Relaxed surfaces of Bi5S8 (F-43m)

Miller indices refer to the conventional cell with roughly a = 11.7 Å. A slab's termination, or an adsorbate's site, needn't be the most stable one. Unless it was free, the lattice is the bulk crystal's, which may come from another functional.

A (100) slab with CO added as an adsorbate (Bi10COS16), relaxed in RPBE with the first 13 atoms held:
28
Lattice="8.4042 0 0 0 8.4042 0 0 0 23.4574" pbc="T T F"
S 2.206 0 6.045
S 6.198 0 6.045
S 2.282 4.202 6.149
S 6.122 4.202 6.149
Bi 4.202 2.152 6.221
Bi 4.202 6.253 6.221
Bi 0 0 7.472
S 4.202 2.248 8.818
Bi 2.169 4.202 8.829
Bi 6.235 4.202 8.829
S 4.202 6.156 8.818
S 0 2.184 9.027
S 0 6.22 9.027
S 2.021 4.202 11.927
S 6.385 4.202 11.928
S 1.955 0 12.135
S 6.452 0 12.132
Bi 0.001 2.034 12.124
Bi 0.001 6.37 12.124
Bi 4.203 4.202 13.483
Bi 2.052 0 14.732
Bi 6.351 0 14.729
S 0.001 1.921 14.805
S 0.001 6.484 14.805
S 4.205 1.993 14.905
S 4.205 6.412 14.905
C 0.284 4.202 18.586
O 7.548 4.202 18.609

A (100) slab with CO added as an adsorbate (Bi10COS16), relaxed in RPBE with the first 13 atoms held:
28
Lattice="8.4042 0 0 0 8.4042 0 0 0 23.4574" pbc="T T F"
S 2.206 0 6.045
S 6.198 0 6.045
S 2.282 4.202 6.149
S 6.122 4.202 6.149
Bi 4.202 2.152 6.221
Bi 4.202 6.253 6.221
Bi 0 0 7.472
S 4.202 2.248 8.818
Bi 2.169 4.202 8.829
Bi 6.235 4.202 8.829
S 4.202 6.156 8.818
S 0 2.184 9.027
S 0 6.22 9.027
S 6.439 0 11.386
S 6.138 4.202 11.745
Bi 8.17 2.037 11.945
Bi 8.17 6.367 11.945
S 2.215 4.202 12.228
S 1.498 0 12.851
Bi 4.327 4.202 13.588
Bi 5.499 0 13.889
S 6.993 1.991 14.526
S 6.993 6.413 14.526
Bi 0.743 0 15.38
S 2.78 1.534 16.221
S 2.78 6.87 16.221
C 3.66 0 16.574
O 4.815 0 16.974

A (100) slab with CO added as an adsorbate (Bi10COS16), relaxed in RPBE with the first 13 atoms held:
28
Lattice="8.4042 0 0 0 8.4042 0 0 0 23.4574" pbc="T T F"
S 2.206 0 6.045
S 6.198 0 6.045
S 2.282 4.202 6.149
S 6.122 4.202 6.149
Bi 4.202 2.152 6.221
Bi 4.202 6.253 6.221
Bi 0 0 7.472
S 4.202 2.248 8.818
Bi 2.169 4.202 8.829
Bi 6.235 4.202 8.829
S 4.202 6.156 8.818
S 0 2.184 9.027
S 0 6.22 9.027
Bi 0.004 6.317 11.725
Bi 0.011 2.066 11.865
S 2.078 4.302 11.943
S 6.338 4.303 11.949
S 1.928 0.052 11.99
S 6.502 0.056 12.032
Bi 4.204 4.181 13.478
Bi 1.925 8.316 14.574
Bi 6.584 8.339 14.619
S 4.199 6.373 14.703
S 0.029 1.873 14.778
S 0.047 6.517 14.845
O 6.222 6.869 18.454
C 6.389 5.727 18.663
S 6.616 4.199 18.949

A (100) slab with NH3 added as an adsorbate (Bi10H3NS16), relaxed in RPBE with the first 13 atoms held:
30
Lattice="8.4042 0 0 0 8.4042 0 0 0 23.4574" pbc="T T F"
S 2.206 0 6.045
S 6.198 0 6.045
S 2.282 4.202 6.149
S 6.122 4.202 6.149
Bi 4.202 2.152 6.221
Bi 4.202 6.253 6.221
Bi 0 0 7.472
S 4.202 2.248 8.818
Bi 2.169 4.202 8.829
Bi 6.235 4.202 8.829
S 4.202 6.156 8.818
S 0 2.184 9.027
S 0 6.22 9.027
S 2.009 4.203 11.922
S 6.335 4.204 11.918
S 6.453 0.002 12.011
S 1.913 0.001 12.108
Bi 8.342 2.021 12.086
Bi 8.34 6.385 12.086
Bi 4.139 4.204 13.491
Bi 6.303 0.006 14.701
Bi 1.995 8.402 14.697
S 8.326 1.91 14.795
S 8.327 6.498 14.796
S 4.1 2.015 14.949
S 4.095 6.394 14.951
N 6.263 0.05 17.569
H 5.745 0.885 17.851
H 5.743 7.639 17.898
H 7.16 0.063 18.059

A (100) slab with NH3 added as an adsorbate (Bi10H3NS16), relaxed in RPBE with the first 13 atoms held:
30
Lattice="8.4042 0 0 0 8.4042 0 0 0 23.4574" pbc="T T F"
S 2.206 0 6.045
S 6.198 0 6.045
S 2.282 4.202 6.149
S 6.122 4.202 6.149
Bi 4.202 2.152 6.221
Bi 4.202 6.253 6.221
Bi 0 0 7.472
S 4.202 2.248 8.818
Bi 2.169 4.202 8.829
Bi 6.235 4.202 8.829
S 4.202 6.156 8.818
S 0 2.184 9.027
S 0 6.22 9.027
S 1.974 4.213 11.925
S 6.341 4.21 11.942
S 1.899 0.007 12.05
S 6.411 0.014 12.105
Bi 8.329 2.092 12.079
Bi 8.323 6.336 12.08
Bi 4.034 4.211 13.668
Bi 2.018 0.009 14.626
Bi 6.304 0.019 14.701
S 0.005 1.962 14.752
S 0.005 6.469 14.758
S 4.3 6.561 14.935
S 4.289 1.871 14.951
H 1.744 3.387 15.638
N 2.338 4.222 15.629
H 1.711 5.035 15.6
H 2.89 4.255 16.487
